Relaxed structures from a DFT study of one impact of a neutral 50 eV Ar atom on fluorinated monoclinic HfO2(-111), with 18.3 F per nm²; incident along the normal, aimed at a point 0.1 Å from the middle of the widest gap between the top atoms, on a line that passes 1.73 Å from F 1.0 Å above the top and 1.85 Å from F 0.3 Å above the top

They can include metastable forms, forms that only their symmetry keeps from distorting, and reference structures, such as a clean host or a free molecule. Many lattices were held, and may come from another functional. Learned potentials proposed many of the starting structures, and made any amorphous part.

A slab after an impact (48 F, 36 Hf and 48 O atoms), relaxed in r2SCAN with the first 45 atoms held:
132
Lattice="11.8704 0 0 -4.9449 11.0328 0 0 0 24.8" pbc="T T F"
F 9.338 1.95 2.002
F 3.736 5.632 2
F -1.868 9.308 2
F 6.496 1.331 2.55
F 0.893 5.012 2.549
F 7.156 8.689 2.55
F 2.478 2.905 2.79
F 8.741 6.584 2.793
F 3.136 10.257 2.793
F -0.059 2.375 2.91
F 6.208 6.051 2.912
F 0.603 9.726 2.913
F 7.902 3.656 3.112
F 2.297 7.333 3.113
F -3.308 11.009 3.113
F 10.588 0.273 3.436
F 4.982 3.952 3.436
F -0.624 7.63 3.437
O 4.238 0.622 3.831
Hf 9.644 2.478 3.787
O -1.368 4.301 3.831
Hf 4.039 6.155 3.787
O 4.898 7.978 3.832
Hf -1.566 9.832 3.787
Hf 6.326 0.195 4.047
Hf 0.721 3.875 4.045
Hf 6.986 7.552 4.046
Hf 3.796 2.488 4.232
Hf -1.809 6.166 4.234
Hf 4.457 9.844 4.234
F 8.348 0.873 4.5
F 2.743 4.551 4.499
F -2.862 8.229 4.502
Hf 0.484 0.349 4.714
Hf 6.749 4.027 4.713
Hf 1.144 7.705 4.713
F 1.806 2.053 4.871
O 5.873 2.157 4.941
F 8.072 5.729 4.874
O 0.267 5.835 4.941
F 2.467 9.407 4.875
O 6.533 9.512 4.942
O -0.677 2.062 5.205
O 5.588 5.74 5.205
O -0.017 9.419 5.206
O 8.5 3.228 5.456
O 2.89 6.903 5.458
O -2.711 10.578 5.457
O 3.805 2.913 6.179
O -1.794 6.583 6.176
O 4.472 10.271 6.173
O 6.598 0.211 6.487
O 1.001 3.872 6.496
O 7.261 7.553 6.486
O 0.214 0.254 6.825
O 6.478 3.934 6.822
O 0.869 7.605 6.824
Hf 5.487 1.986 7.103
Hf -0.092 5.649 7.095
Hf 6.149 9.333 7.102
O 4.204 0.423 7.273
Hf -0.287 2.31 7.323
O -1.389 4.099 7.283
Hf 5.972 5.991 7.318
O 4.869 7.773 7.27
Hf 0.37 9.673 7.306
O 9.631 1.685 7.54
Hf 8.537 3.483 7.505
O 4.028 5.356 7.544
Hf 2.926 7.147 7.52
O -1.579 9.031 7.548
Hf -2.676 10.831 7.507
Hf 8.352 0.12 7.72
Hf -2.867 7.465 7.716
Hf 2.743 3.792 7.754
O 1.764 1.838 8.037
O 8.025 5.526 8.022
O 2.417 9.212 7.993
O 7.242 1.921 8.348
O -3.97 9.257 8.345
O 1.641 5.578 8.359
O -1.176 6.527 8.644
O 5.081 10.205 8.646
O 4.423 2.861 8.661
O -0.257 2.559 9.383
O 6.028 6.281 9.381
O 0.419 9.972 9.363
O 8.902 3.706 9.606
O 3.319 7.422 9.594
O -2.306 11.022 9.609
O 2.343 3.618 9.918
O -3.221 7.305 9.88
F 0.803 7.456 9.912
O 3.025 11 9.872
F 0.113 0.056 9.993
F 6.377 3.764 10.009
Hf 2.152 9.118 10.108
Hf 1.469 1.723 10.16
Hf 7.742 5.431 10.153
F 5.514 1.325 10.424
F -0.092 4.928 10.377
F 6.174 8.679 10.431
Hf 7.582 1.989 10.629
Hf 4.38 3.351 10.638
Hf -1.169 7.012 10.574
Hf -3.611 9.323 10.629
Hf 5.055 10.698 10.628
Hf 1.918 5.64 10.763
O 9.595 1.567 10.977
O 3.978 5.256 10.96
O -1.575 8.9 10.986
Hf -1.398 3.363 11.077
Hf 4.86 7.059 11.071
Hf -0.711 10.725 11.057
F 3.265 1.783 11.388
F -2.316 5.522 11.398
F 3.892 9.191 11.398
F 0.357 2.274 11.745
F 6.631 5.965 11.739
F 1.041 9.62 11.715
F 8.129 3.595 11.813
F 2.584 7.237 11.834
F -3.134 10.942 11.804
F 0.127 6.618 12.021
F 7.306 1.013 12.229
F 5.442 3.114 12.223
F 7.984 8.361 12.234
F 6.091 10.479 12.227
F 1.794 4.564 12.315
F -1.269 3.742 12.918
F 4.997 7.422 12.916
F -0.661 11.001 12.919
